Relaxed point defects in InGa7Mg4Te16 (P-4)

Each is one defect in a periodic cell, named by the atoms that it adds and removes. Nearby atoms may have rearranged, and its site needn't be the most stable one. Unless it was free, the lattice is the bulk crystal's, which may come from another functional.

One Te vacancy (Ga14In2Mg8Te31, charge +2), relaxed in r2SCAN:
55
Lattice="8.518 8.518 0 -8.518 8.518 0 0 0 12.6505" pbc="T T T"
Ga -4.278 8.501 0.027
Ga 4.261 8.531 0.01
In 8.482 8.494 0.014
Te 2.104 3.993 1.511
Te -2.109 4.442 1.546
Te 2.095 12.602 1.551
Te -2.129 12.965 1.552
Te -2.239 8.319 1.694
Te 6.246 8.319 1.714
Te -6.317 8.699 1.689
Te 2.211 8.769 1.676
Mg 1.686 6.353 2.755
Mg -2.072 2.166 3.146
Mg -2.068 10.679 3.137
Mg 2.043 14.872 3.171
Te -4.072 6.374 4.646
Te 0.258 2.137 4.697
Te -4.41 10.573 4.709
Te 0.258 10.651 4.692
Te 4.104 10.736 4.719
Te -0.316 14.905 4.735
Te -0.113 6.387 4.825
Ga 0.001 4.2 6.334
Ga -4.255 4.361 6.317
Ga -4.248 8.411 6.303
Ga -8.469 8.529 6.262
Ga 0.005 8.582 6.322
Ga 0.048 12.767 6.268
Ga 4.306 9.151 6.712
Ga -4.228 12.15 6.705
Te -2.151 4.091 7.901
Te 2.17 4.437 7.934
Te -6.383 8.343 7.888
Te 2.166 8.371 7.936
Te -2.141 8.667 7.898
Te -2.044 12.604 7.95
Te 2.133 12.974 7.893
Te 6.49 8.674 7.962
Mg -2.144 6.375 9.509
Mg -6.385 10.617 9.546
Mg 6.346 6.372 9.569
Mg 2.138 10.713 9.55
Te -0.256 2.181 10.931
Te 0.239 6.305 10.926
Te -0.247 10.756 10.934
Te 0.245 14.823 10.93
Te -4.452 6.399 11.07
Te 4.043 6.403 11.085
Te -4.054 10.612 11.06
Te 4.465 10.652 11.069
Ga -0.027 4.23 12.548
Ga -4.269 4.274 12.646
In -0.039 8.544 12.619
Ga -4.241 12.762 12.615
Ga -0.012 12.792 12.591

One Te vacancy (Ga14In2Mg8Te31, charge -2), relaxed in r2SCAN:
55
Lattice="8.518 8.518 0 -8.518 8.518 0 0 0 12.6505" pbc="T T T"
Ga 4.069 8.5 0.004
Ga -4.2 4.214 0.077
Ga -4.286 8.481 0.079
Ga -4.285 12.745 0.097
Te 1.803 8.526 1.318
Te -2.167 8.315 1.569
Te 2.117 12.541 1.564
Te -2.064 12.943 1.559
Te -2.15 4.369 1.658
Te 6.136 8.323 1.664
Te -6.374 8.639 1.693
Te 2.233 3.988 1.753
Mg 2.171 6.394 3.076
Mg -2.105 10.613 3.088
Mg 6.329 10.644 3.191
Mg 2.197 14.816 3.18
Te -3.984 6.39 4.734
Te -0.102 6.397 4.75
Te 4.46 6.45 4.718
Te -4.402 10.637 4.728
Te 0.209 10.647 4.715
Te 0.168 2.128 4.759
Te -0.127 14.917 4.765
Te 4.097 10.682 4.857
Ga 4.26 4.286 6.262
Ga -4.22 8.518 6.323
Ga 0.02 8.532 6.329
Ga 0.002 12.766 6.328
Ga -4.2 4.334 6.401
Ga 0.013 4.275 6.351
Ga -8.503 8.527 6.374
Ga 4.269 8.519 6.386
Te 2.158 4.41 7.899
Te -6.349 8.372 7.922
Te -2.097 8.695 7.928
Te -2.174 12.626 7.881
Te 2.138 12.985 7.912
Te -2.06 4.234 8.034
Te 2.114 8.381 7.96
Te 6.392 8.683 7.979
Mg 2.122 10.715 9.526
Mg 2.113 2.13 9.554
Mg 6.329 6.354 9.56
Mg -1.858 6.548 9.745
Te -0.235 10.833 10.885
Te -0.203 2.301 10.987
Te 0.21 14.871 10.981
Te -4.319 6.349 11.099
Te 3.963 6.326 11.084
Te -4.097 10.613 11.121
Te 4.436 10.617 11.073
In -0.293 7.946 11.885
Ga 0.158 4.763 12.502
In 8.408 8.605 12.632
Ga 0.025 12.758 12.575

One Te vacancy (Ga14In2Mg8Te31, charge +1, atomic moments summing to 0.5 μB), relaxed in r2SCAN:
55
Lattice="8.518 8.518 0 -8.518 8.518 0 0 0 12.6505" pbc="T T T"
Ga -4.26 4.272 0
Ga -4.275 8.505 0.045
Ga 4.269 8.538 0.014
In 8.481 8.503 0.026
Te 2.111 4.016 1.518
Te -2.102 4.444 1.55
Te 2.102 12.618 1.563
Te -2.107 12.971 1.551
Te -2.226 8.329 1.7
Te 6.249 8.337 1.729
Te -6.317 8.696 1.705
Te 2.215 8.767 1.679
Mg 1.758 6.361 2.829
Mg -2.121 2.188 3.196
Mg -2.068 10.692 3.152
Mg 2.033 14.875 3.211
Te 0.229 2.112 4.732
Te -4.087 6.392 4.672
Te -4.421 10.635 4.705
Te 0.24 10.641 4.714
Te 4.093 10.744 4.744
Te -0.128 6.38 4.818
Te -0.329 14.907 4.766
Ga -0.013 4.199 6.336
Ga -4.25 4.319 6.307
Ga -4.275 8.451 6.294
Ga 8.489 8.521 6.35
Ga 4.286 8.55 6.28
Ga 0.049 12.764 6.284
Ga 0.02 8.56 6.361
Ga -4.224 12.229 6.689
Te -2.151 4.109 7.916
Te 2.161 4.452 7.935
Te -6.387 8.362 7.896
Te 2.127 8.374 7.932
Te -2.165 8.689 7.882
Te 2.139 12.991 7.896
Te 6.392 8.74 7.954
Te -2.047 12.63 7.97
Mg -2.131 6.403 9.491
Mg 6.384 6.455 9.53
Mg -6.368 10.629 9.536
Mg 2.168 10.689 9.473
Te -0.237 2.182 10.933
Te 0.251 6.308 10.93
Te -0.202 10.769 10.931
Te 0.259 14.84 10.939
Te -4.429 6.407 11.081
Te 4.083 6.408 11.086
Te -4.046 10.617 11.076
Te 4.464 10.653 11.068
Ga -0.028 4.24 12.55
In -0.029 8.55 12.614
Ga -4.228 12.774 12.627
Ga 0.013 12.8 12.588

One Te vacancy (Ga14In2Mg8Te31, charge -1, atomic moments summing to 0.6 μB), relaxed in r2SCAN:
55
Lattice="8.518 8.518 0 -8.518 8.518 0 0 0 12.6505" pbc="T T T"
Ga 4.233 4.232 0.049
Ga 4.083 8.511 0.008
Ga 4.285 12.737 0.04
Ga -4.278 8.497 0.068
Te 1.854 8.565 1.39
Te -2.162 4.395 1.643
Te -2.185 8.299 1.59
Te 2.111 12.566 1.561
Te -2.099 12.939 1.557
Te 2.132 4.068 1.652
Te 6.155 8.325 1.659
Te -6.367 8.676 1.676
Mg 2.188 6.423 3.134
Mg -2.091 10.612 3.099
Mg -6.32 6.331 3.176
Mg 6.358 10.637 3.2
Te -3.993 6.404 4.748
Te -0.117 6.401 4.745
Te 4.494 6.45 4.729
Te -4.394 10.661 4.724
Te 0.219 10.65 4.716
Te 0.19 2.13 4.751
Te 4.105 10.695 4.839
Te -0.125 14.912 4.753
Ga 0.019 4.277 6.339
Ga 4.276 4.292 6.278
Ga -4.239 8.533 6.33
Ga 0.019 8.536 6.325
Ga 0.011 12.77 6.326
Ga -4.217 4.337 6.402
Ga -8.5 8.522 6.353
Ga 4.271 8.537 6.375
Te 2.161 4.445 7.891
Te -6.363 8.377 7.933
Te 2.124 8.384 7.944
Te -2.097 8.703 7.934
Te -2.152 12.614 7.889
Te 2.131 12.992 7.926
Te -2.063 4.206 8.011
Te 6.403 8.69 7.96
Mg 2.143 2.169 9.519
Mg 6.314 6.359 9.531
Mg 2.13 10.705 9.518
Mg -1.9 6.513 9.686
Te -0.21 10.688 10.941
Te -0.182 2.37 11.001
Te 0.19 14.839 10.971
Te 3.955 6.344 11.08
Te -4.322 6.366 11.089
Te -4.078 10.622 11.098
Te 4.455 10.619 11.065
In -0.219 7.823 12.053
Ga 0.035 4.611 12.596
In 8.415 8.594 12.629
Ga 0 12.705 12.575

One Mg vacancy (Ga14In2Mg7Te32, charge -2), relaxed in r2SCAN:
55
Lattice="8.518 8.518 0 -8.518 8.518 0 0 0 12.6505" pbc="T T T"
Ga 4.264 8.511 0.004
Ga -4.267 8.615 0.007
Te -2.101 4.415 1.545
Te 2.111 12.605 1.536
Te 2.098 4.119 1.577
Te -2.121 12.936 1.572
Te -2.253 8.339 1.716
Te 6.294 8.342 1.673
Te -6.319 8.689 1.695
Te 2.213 8.717 1.66
Mg -2.149 2.157 3.188
Mg 2.156 6.381 3.183
Mg -2.139 10.678 3.212
Mg 2.153 14.869 3.176
Te 0.179 2.13 4.7
Te -4.053 6.38 4.73
Te -0.162 6.381 4.745
Te 4.465 6.373 4.739
Te -0.162 14.894 4.74
Te 0.194 10.646 4.758
Te -4.443 10.657 4.75
Te 4.061 10.653 4.758
Ga -4.27 4.274 6.326
Ga -8.442 8.519 6.335
Ga -0.032 8.5 6.339
Ga 4.254 8.5 6.323
Ga -0.04 12.783 6.348
Ga 0.073 4.244 6.351
Ga 4.126 4.266 6.37
Ga -4.381 8.507 6.352
Te -2.143 4.074 7.886
Te 2.119 8.334 7.92
Te -2.178 8.667 7.901
Te 6.39 8.67 7.887
Te -2.192 12.6 7.903
Te 2.119 12.975 7.914
Te 2.09 4.252 7.979
Te -6.423 8.536 7.961
Mg -2.133 6.363 9.474
Mg 2.171 10.662 9.485
Mg -2.133 14.892 9.476
Te 0.075 2.244 10.852
Te 0.235 6.309 10.938
Te 0.231 14.849 10.947
Te -4.216 10.632 11.03
Te -0.208 10.744 10.95
Te -4.407 6.42 11.095
Te 4.109 6.371 11.094
Te 4.505 10.639 11.05
Ga 0.01 4.184 12.538
In -0.01 0.119 12.586
Ga -4.241 4.267 12.634
In -0.049 8.507 12.647
Ga -4.265 12.677 12.632
Ga -0.021 12.806 12.589

One Mg vacancy (Ga14In2Mg7Te32, charge -1, atomic moments summing to 0.6 μB), relaxed in r2SCAN:
55
Lattice="8.518 8.518 0 -8.518 8.518 0 0 0 12.6505" pbc="T T T"
Ga 4.262 8.509 0
Ga -4.25 8.61 0.026
Te -2.115 4.432 1.537
Te 2.113 12.597 1.536
Te 2.1 4.11 1.578
Te -2.108 12.958 1.572
Te -2.229 8.316 1.723
Te 6.287 8.327 1.671
Te -6.309 8.692 1.701
Te 2.219 8.718 1.665
Mg 6.325 10.677 3.143
Mg 2.155 6.376 3.169
Mg -2.092 10.678 3.169
Mg 2.152 14.868 3.163
Te 0.151 2.131 4.649
Te -4.063 6.392 4.749
Te -4.417 10.657 4.688
Te -0.139 6.367 4.781
Te 4.452 6.364 4.76
Te 0.206 10.65 4.772
Te 4.051 10.656 4.769
Te -0.148 14.912 4.766
Ga 0.005 0.043 6.305
Ga -0.003 4.2 6.324
Ga 4.195 4.225 6.327
Ga -4.274 4.275 6.339
Ga -4.309 8.547 6.309
Ga 4.251 8.504 6.333
Ga -0.03 8.508 6.357
Ga -0.045 12.785 6.362
Te 2.094 3.952 7.94
Te -2.156 4.062 7.914
Te 2.12 8.297 7.937
Te -2.175 8.678 7.92
Te 6.38 8.679 7.908
Te -6.418 8.813 7.92
Te -2.19 12.585 7.924
Te 2.115 13.026 7.926
Mg -2.142 6.366 9.501
Mg 2.168 10.67 9.504
Mg -2.142 14.889 9.5
Te 0.044 2.242 10.876
Te 0.236 6.302 10.939
Te -0.212 10.745 10.948
Te 0.229 14.853 10.949
Te -4.195 10.63 11.048
Te 4.508 10.636 11.04
Te -4.424 6.433 11.097
Te 4.092 6.363 11.096
Ga 0.01 4.192 12.55
In -0.003 0.109 12.6
Ga -4.248 4.268 12.62
In -0.035 8.51 12.645
Ga -4.257 12.681 12.641
Ga -0.015 12.804 12.589

One Ga vacancy (Ga13In2Mg8Te32, charge -3), relaxed in r2SCAN:
55
Lattice="8.518 8.518 0 -8.518 8.518 0 0 0 12.6505" pbc="T T T"
Ga -4.284 8.508 0.049
In -0.044 8.474 0.036
In 8.491 8.539 0.051
Te 2.133 12.657 1.536
Te 2.098 4.171 1.585
Te -2.118 4.352 1.562
Te -2.127 12.9 1.559
Te -2.267 8.287 1.734
Te 6.226 8.314 1.678
Te -6.305 8.738 1.722
Te 2.225 8.713 1.654
Mg -6.379 6.394 3.232
Mg -2.133 10.634 3.239
Mg -2.082 2.081 3.285
Mg 2.071 6.449 3.301
Te 0.231 2.051 4.652
Te -0.233 6.485 4.689
Te 0.207 10.708 4.724
Te -0.193 14.864 4.736
Te -4.071 6.362 4.757
Te 4.455 6.363 4.766
Te -4.424 10.676 4.787
Te 4.069 10.661 4.773
Ga 0 0.055 6.195
Ga -0.017 8.495 6.202
Ga -4.268 8.512 6.32
Ga 4.247 8.51 6.324
Ga -0.014 12.781 6.329
Ga -4.214 4.251 6.429
Ga 4.174 4.276 6.459
Te -2.186 4.03 7.923
Te 2.126 4.467 7.928
Te -6.416 8.357 7.883
Te 2.093 8.382 7.888
Te 6.399 8.638 7.884
Te -2.129 8.681 7.889
Te -2.114 12.581 7.904
Te 2.091 12.979 7.897
Mg -2.167 6.296 9.354
Mg -6.273 10.732 9.371
Mg 2.212 10.683 9.429
Mg -2.152 14.868 9.447
Te 0.191 6.304 10.925
Te -0.098 2.206 10.952
Te 4.527 10.635 11.007
Te -0.13 10.714 10.973
Te 0.212 14.845 10.965
Te -4.394 6.407 11.071
Te 4.075 6.389 11.053
Te -4.05 10.623 11.092
Ga -4.231 4.249 12.597
Ga 0.002 4.263 12.59
Ga 4.229 4.255 12.639
Ga 4.238 8.532 12.621
Ga -0.003 12.781 12.596

One Ga vacancy (Ga13In2Mg8Te32, charge -2, atomic moments summing to 0.6 μB), relaxed in r2SCAN:
55
Lattice="8.518 8.518 0 -8.518 8.518 0 0 0 12.6505" pbc="T T T"
Ga 4.243 4.263 0.019
Ga -4.284 8.516 0.037
In -0.045 8.476 0.02
In 8.491 8.541 0.024
Te 2.101 4.161 1.599
Te -2.114 4.361 1.584
Te 2.122 12.642 1.561
Te -2.11 12.905 1.578
Te -2.268 8.289 1.718
Te 6.241 8.325 1.676
Te -6.314 8.739 1.711
Te 2.216 8.727 1.653
Mg -2.084 10.624 3.233
Mg 2.111 14.913 3.227
Mg -2.076 2.097 3.296
Mg 2.071 6.45 3.283
Te -0.275 6.545 4.636
Te 0.299 1.998 4.651
Te -4.104 6.37 4.75
Te 4.457 6.378 4.742
Te -4.389 10.653 4.758
Te 0.228 10.7 4.775
Te 4.07 10.651 4.769
Te -0.198 14.879 4.781
Ga 0.011 0.038 6.283
Ga -4.257 8.51 6.323
Ga -0.026 8.487 6.258
Ga 4.257 8.509 6.323
Ga -4.209 4.253 6.409
Ga 4.191 4.269 6.385
Ga -0.027 12.78 6.374
Te 1.944 4.317 7.634
Te -2.06 4.123 7.758
Te 2.112 8.301 7.899
Te -6.388 8.373 7.923
Te -2.139 8.683 7.92
Te 6.389 8.702 7.913
Te -2.166 12.6 7.933
Te 2.111 12.944 7.921
Mg 2.23 2.263 9.411
Mg -2.176 6.275 9.383
Mg 2.195 10.627 9.45
Mg 6.383 6.39 9.463
Te 0.198 6.292 10.923
Te -0.125 2.23 10.951
Te 4.509 10.644 11.028
Te -0.147 10.72 10.974
Te 0.228 14.84 10.958
Te -4.406 6.392 11.083
Te 4.088 6.38 11.061
Te -4.051 10.652 11.092
Ga -4.239 4.249 12.637
Ga 0.002 4.272 12.607
Ga 4.233 8.536 12.633
Ga 0.005 12.783 12.603

One In vacancy (Ga14InMg8Te32, charge -2, atomic moments summing to 0.6 μB), relaxed in r2SCAN:
55
Lattice="8.518 8.518 0 -8.518 8.518 0 0 0 12.6505" pbc="T T T"
Ga 4.211 4.285 0
Ga 4.192 12.786 0.006
Ga -4.357 8.545 0.142
In 0.071 8.514 0.078
Te 6.883 8.61 1.036
Te 2.07 4.123 1.588
Te -2.215 4.435 1.633
Te 2.034 12.624 1.558
Te -2.16 13.065 1.554
Te -2.202 8.382 1.722
Te -6.378 8.716 1.671
Te 2.407 8.706 1.658
Mg 6.411 10.497 3.033
Mg -6.32 6.438 3.108
Mg 2.195 6.394 3.182
Mg -2.158 10.755 3.157
Te 0.169 2.106 4.719
Te -0.14 6.38 4.742
Te -4.471 10.624 4.735
Te 4.139 10.572 4.721
Te 0.186 10.654 4.717
Te -0.131 14.912 4.726
Te -4.045 6.342 4.755
Te 4.483 6.345 4.768
Ga -0.017 4.227 6.326
Ga -4.307 8.48 6.326
Ga -0.037 8.523 6.319
Ga 4.246 8.474 6.343
Ga 8.489 8.511 6.335
Ga -4.276 12.714 6.339
Ga 4.263 12.711 6.314
Ga -0.011 12.786 6.322
Te -2.131 4.04 7.932
Te 2.106 4.382 7.926
Te -6.433 8.379 7.945
Te 2.085 8.38 7.919
Te -2.168 8.629 7.922
Te 6.358 8.612 7.942
Te -2.144 12.55 7.899
Te 2.14 12.964 7.888
Mg -2.126 6.331 9.54
Mg 2.052 10.703 9.512
Mg -2.049 14.802 9.547
Mg 1.998 2.131 9.653
Te 0.287 14.852 10.883
Te 0.239 6.285 11.007
Te 4.101 6.403 11.047
Te -0.248 10.71 11.041
Te 4.374 10.691 11.023
Te -4.405 6.43 11.122
Te -4.122 10.642 11.104
Te -0.335 2.143 11.162
Ga -0.028 12.927 12.509
Ga -0.092 4.235 12.648
Ga 4.484 8.523 12.642

One interstitial Te atom (Ga14In2Mg8Te33, charge -2), relaxed in r2SCAN:
57
Lattice="8.518 8.518 0 -8.518 8.518 0 0 0 12.6505" pbc="T T T"
In -0.03 8.559 -0.001
In 8.472 8.552 0.059
Te 2.146 4.185 1.454
Te -2.198 4.45 1.474
Te 2.132 12.659 1.517
Te -2.21 12.993 1.494
Te -2.314 8.409 1.619
Te 6.183 8.389 1.644
Te 2.263 8.692 1.584
Te -6.272 8.739 1.651
Mg -2.146 2.192 3.193
Mg -6.294 6.398 3.195
Mg -2.157 10.758 3.182
Mg 1.999 6.401 3.266
Te -0.16 4.914 4.414
Te -0.149 7.933 4.421
Te 0.22 1.827 4.492
Te 0.222 11.012 4.488
Te -3.939 6.41 4.739
Te 4.387 6.415 4.744
Te -0.134 14.936 4.682
Te -4.469 10.686 4.755
Te 4.05 10.698 4.756
Ga 8.505 8.513 6.241
Ga -0.009 12.843 6.244
Ga -4.242 4.301 6.343
Ga 4.254 4.287 6.335
Ga -4.237 8.542 6.331
Ga 4.252 8.56 6.327
Ga -0.035 5.21 6.993
Ga -0.035 7.634 6.996
Te -6.412 8.351 7.861
Te 6.411 8.7 7.868
Te -2.108 12.651 7.867
Te 2.108 13.032 7.864
Te -2.209 4.045 8.021
Te -2.21 8.789 8.03
Te 2.289 4.44 8.076
Te 2.277 8.438 8.071
Mg 6.358 6.412 9.426
Mg -2.268 6.412 9.476
Mg -6.401 10.607 9.455
Mg 2.12 10.789 9.461
Te 0.144 6.355 10.905
Te -0.211 2.23 10.965
Te -4.544 6.445 11.005
Te 4.05 6.443 10.96
Te -4.087 10.666 10.967
Te 4.437 10.688 10.965
Te -0.209 10.802 10.968
Te 0.172 14.88 10.958
Ga 4.234 4.311 12.509
Ga 4.24 8.55 12.54
Ga 4.212 12.815 12.531
Ga -0.02 4.307 12.578
Ga -4.305 8.567 12.572
Ga -0.032 12.842 12.627

One interstitial Mg atom (Ga14In2Mg9Te32, charge +2), loosely relaxed in r2SCAN:
57
Lattice="8.518 8.518 0 -8.518 8.518 0 0 0 12.6505" pbc="T T T"
Ga -4.352 8.546 0.002
Te 2.092 12.825 1.446
Te 2.085 4.079 1.525
Te -2.098 4.48 1.536
Te 2.139 8.495 1.539
Te -2.17 12.996 1.539
Te -2.331 8.332 1.691
Te 6.237 8.336 1.686
Te -6.37 8.76 1.675
Mg -2.04 2.186 3.089
Mg -2.31 10.709 3.093
Mg 2.085 10.686 3.172
Mg 2.113 6.255 3.258
Mg -6.401 6.487 3.254
Te 0.203 2.155 4.729
Te -4.054 6.428 4.722
Te -0.23 6.381 4.742
Te 4.464 6.375 4.715
Te -0.228 14.949 4.741
Te -4.531 10.686 4.756
Te -0.08 10.669 4.843
Te 4.252 10.683 4.831
Ga -0.038 0.046 6.325
Ga -0.056 4.252 6.339
Ga 4.195 4.277 6.331
Ga -4.312 8.558 6.318
Ga -4.307 4.396 6.373
Ga -0.076 8.431 6.388
Ga 4.232 8.427 6.36
Ga -0.084 12.901 6.392
Te -2.205 4.087 7.92
Te 2.075 4.471 7.909
Te -6.432 8.37 7.91
Te 2.088 8.379 7.899
Te -2.198 8.711 7.932
Te 6.342 8.713 7.918
Te -2.212 12.614 7.931
Te 2.075 12.986 7.907
Mg 2.137 2.166 9.468
Mg -2.181 6.388 9.468
Mg 6.35 6.403 9.474
Mg 2.144 10.685 9.469
Te -0.232 2.233 10.922
Te 0.212 6.323 10.88
Te -0.228 10.759 10.914
Te 0.213 14.844 10.909
Te 4.049 6.427 11.04
Te -4.075 10.649 11.046
Te 4.461 10.662 11.029
Te -4.471 6.414 11.058
Ga 0.002 4.28 12.544
Ga -0.133 12.807 12.523
Ga -4.171 4.283 12.579
Ga 4.214 4.279 12.601
In -0.206 8.512 12.556
Ga 4.303 8.544 12.595
In 8.461 8.536 12.622

One interstitial Ga atom (Ga15In2Mg8Te32, charge +3), loosely relaxed in r2SCAN:
57
Lattice="8.518 8.518 0 -8.518 8.518 0 0 0 12.6505" pbc="T T T"
Ga 4.216 8.533 0.019
Te 2.13 4.218 1.535
Te -2.159 4.471 1.581
Te -6.327 8.555 1.617
Te 2.112 12.606 1.552
Te -2.055 12.992 1.559
Te -2.209 8.296 1.713
Te 6.225 8.293 1.722
Te 2.203 8.729 1.694
Mg -1.987 10.682 3.059
Mg 6.24 10.679 3.08
Ga 2.127 2.152 3.197
Mg 2.164 6.478 3.296
Mg 2.156 14.762 3.301
Te -4.001 6.33 4.721
Te -0.197 6.427 4.734
Te 4.518 6.428 4.725
Te 0.223 10.649 4.739
Te -0.2 14.856 4.742
Te 0.019 2.132 4.79
Te -4.274 10.663 4.772
Te 4.05 10.656 4.776
Ga 0.005 8.545 6.339
Ga 4.237 8.534 6.346
Ga -0.02 4.411 6.392
Ga 4.239 4.411 6.365
Ga -4.271 8.361 6.359
Ga -0.004 12.741 6.353
Ga 4.234 12.762 6.353
Ga -0.015 16.879 6.39
Te -2.145 4.066 7.919
Te 2.121 4.444 7.912
Te -6.392 8.35 7.912
Te 2.116 8.334 7.935
Te -2.158 8.685 7.9
Te 6.38 8.687 7.927
Te -2.177 12.566 7.9
Te 2.117 12.975 7.931
Mg -2.132 6.378 9.493
Mg -6.339 10.663 9.485
Mg 2.174 10.66 9.48
Mg -2.145 14.868 9.481
Te -0.194 2.216 10.938
Te -0.192 10.738 10.939
Te 0.25 14.837 10.918
Te 0.252 6.28 10.957
Te -4.013 10.64 11.042
Te -4.442 6.425 11.088
Te 4.072 6.384 11.096
Te 4.482 10.637 11.059
Ga -0.153 4.247 12.559
Ga -4.119 8.543 12.625
In 0.006 8.522 12.634
In 8.329 8.505 12.588
Ga -4.101 12.763 12.595
Ga 0.04 12.784 12.564
Ga 4.235 12.773 12.629

One interstitial Ga atom (Ga15In2Mg8Te32, charge +1), loosely relaxed in r2SCAN:
57
Lattice="8.518 8.518 0 -8.518 8.518 0 0 0 12.6505" pbc="T T T"
Ga 4.234 8.536 0.006
In 8.505 8.523 0.019
Ga -4.284 8.545 0.054
Te 2.065 4.224 1.424
Te -2.116 4.453 1.522
Te 2.106 12.651 1.588
Te -2.11 12.976 1.562
Te -2.237 8.307 1.693
Te 6.253 8.318 1.683
Te -6.315 8.792 1.723
Te 2.196 8.764 1.666
Mg -2.029 10.669 3.096
Mg 6.292 10.687 3.088
Mg -6.355 6.42 3.19
Mg 2.162 6.465 3.196
Ga 2.167 3.793 4.361
Te -4.025 6.329 4.731
Te -0.199 6.407 4.748
Te 4.527 6.402 4.737
Te 0.227 10.637 4.744
Te 0.001 2.074 4.824
Te -4.228 10.578 4.85
Te 4.066 10.638 4.759
Te -0.16 14.876 4.762
Ga -0.003 8.522 6.346
Ga 4.281 8.516 6.339
Ga 0.017 12.747 6.341
Ga 4.207 12.752 6.327
Ga -0.14 4.301 6.396
Ga -4.23 8.374 6.39
Ga -4.154 12.83 6.386
Ga -0.011 16.922 6.415
Te 2.121 4.406 7.837
Te -6.374 8.326 7.943
Te 2.139 8.324 7.916
Te 2.119 12.951 7.929
Te -2.236 4.068 7.971
Te -2.129 8.671 7.955
Te 6.384 8.678 7.965
Te -2.088 12.59 7.976
Mg -2.181 6.381 9.521
Mg 2.162 10.638 9.481
Mg -6.336 10.667 9.477
Mg -2.115 14.896 9.538
Te -0.206 2.178 10.9
Te 0.236 6.318 10.865
Te -0.189 10.75 10.961
Te 0.264 14.835 10.96
Te -4.466 6.432 11.104
Te 4.078 6.409 11.065
Te -4.041 10.635 11.067
Te 4.461 10.658 11.064
Ga -0.079 4.266 12.47
In -0.026 8.501 12.622
Ga -4.212 12.785 12.608
Ga 0.018 12.794 12.603
Ga 4.228 12.797 12.646

One interstitial Ga atom (Ga15In2Mg8Te32, charge +2, atomic moments summing to 0.6 μB), relaxed in r2SCAN:
57
Lattice="8.518 8.518 0 -8.518 8.518 0 0 0 12.6505" pbc="T T T"
In -0.02 8.545 0
Ga -4.156 8.58 0.006
Ga 4.197 8.566 0.056
Te 2.09 4.286 1.526
Te -2.145 4.506 1.582
Te -6.365 8.56 1.635
Te 2.119 12.629 1.572
Te -2.046 13.012 1.585
Te 6.219 8.34 1.749
Te -2.232 8.353 1.742
Te 2.171 8.769 1.72
Mg -2.011 10.725 3.128
Mg 6.247 10.732 3.101
Ga 2.16 2.207 3.201
Mg 2.151 6.508 3.316
Mg 2.152 14.78 3.326
Te 0.011 2.16 4.802
Te -4.011 6.352 4.751
Te 4.502 6.45 4.751
Te -0.193 6.458 4.775
Te 0.222 10.676 4.779
Te 4.047 10.694 4.786
Te -0.197 14.873 4.772
Te -4.276 10.679 4.857
Ga -0.011 4.412 6.399
Ga 4.254 4.43 6.393
Ga -4.205 8.395 6.408
Ga 0.018 8.569 6.385
Ga 4.278 8.575 6.355
Ga -0.02 12.765 6.388
Ga 4.237 12.79 6.371
Ga 0.035 16.92 6.394
Te -2.146 4.086 7.939
Te 2.125 4.468 7.938
Te 2.155 8.364 7.946
Te 6.416 8.72 7.941
Te -6.358 8.363 7.95
Te -2.108 8.719 7.988
Te -2.178 12.605 7.961
Te 2.116 12.983 7.951
Mg -2.145 6.397 9.503
Mg 6.361 6.4 9.502
Mg -6.337 10.68 9.5
Mg 2.177 10.674 9.503
Te 0.233 6.343 10.936
Te 0.238 14.853 10.928
Te -0.191 2.236 10.952
Te -0.194 10.765 10.958
Te 4.067 6.418 11.122
Te -4.449 6.475 11.098
Te -4.032 10.68 11.083
Te 4.472 10.667 11.096
Ga -0.139 4.303 12.54
Ga -4.279 4.307 12.643
In 8.324 8.522 12.602
Ga -4.116 12.808 12.637
Ga 0.047 12.81 12.585

One interstitial In atom (Ga14In3Mg8Te32, charge +3), relaxed in r2SCAN:
57
Lattice="8.518 8.518 0 -8.518 8.518 0 0 0 12.6505" pbc="T T T"
Ga 4.253 8.555 0.009
Te 2.174 4.351 1.423
Te -6.29 8.45 1.51
Te 2.147 12.606 1.521
Te -2.007 13.028 1.527
Te -2.117 4.503 1.558
Te -2.173 8.31 1.693
Te 6.267 8.302 1.706
Te 2.233 8.766 1.677
Mg -1.907 10.71 3.016
Mg 6.239 10.702 3.047
In 2.162 2.168 3.187
Mg 2.202 6.521 3.284
Mg 2.191 14.742 3.292
Te -3.958 6.35 4.701
Te -0.162 6.446 4.723
Te 4.564 6.437 4.704
Te 0.275 10.667 4.728
Te -0.167 14.874 4.732
Te -4.102 10.677 4.839
Te 4.072 10.668 4.765
Te -0.075 2.149 4.866
Ga -4.248 4.265 6.333
Ga 4.28 8.541 6.327
Ga 0.042 8.563 6.329
Ga 0.031 12.758 6.345
Ga 0.001 4.444 6.409
Ga 4.289 4.441 6.379
Ga -4.217 8.362 6.372
Ga 0.011 16.881 6.406
Te -2.126 4.074 7.922
Te 2.158 4.475 7.913
Te 2.157 8.348 7.914
Te -6.352 8.356 7.912
Te -2.11 8.715 7.907
Te 6.405 8.715 7.927
Te -2.131 12.582 7.909
Te 2.157 12.996 7.915
Mg -2.096 6.396 9.471
Mg -6.296 10.68 9.464
Mg 2.228 10.675 9.457
Mg -2.11 14.894 9.463
Te -0.158 2.234 10.901
Te 0.289 6.308 10.916
Te -0.142 10.744 10.91
Te 0.295 14.844 10.869
Te -3.961 10.662 11.001
Te 4.526 10.654 11.047
Te -4.402 6.438 11.052
Te 4.108 6.419 11.062
Ga -0.127 4.278 12.511
In 8.345 8.506 12.534
Ga -4.042 12.797 12.545
Ga 0.08 12.798 12.524
Ga -4.242 4.278 12.605
In 0.042 8.534 12.612
Ga -4.064 8.557 12.579
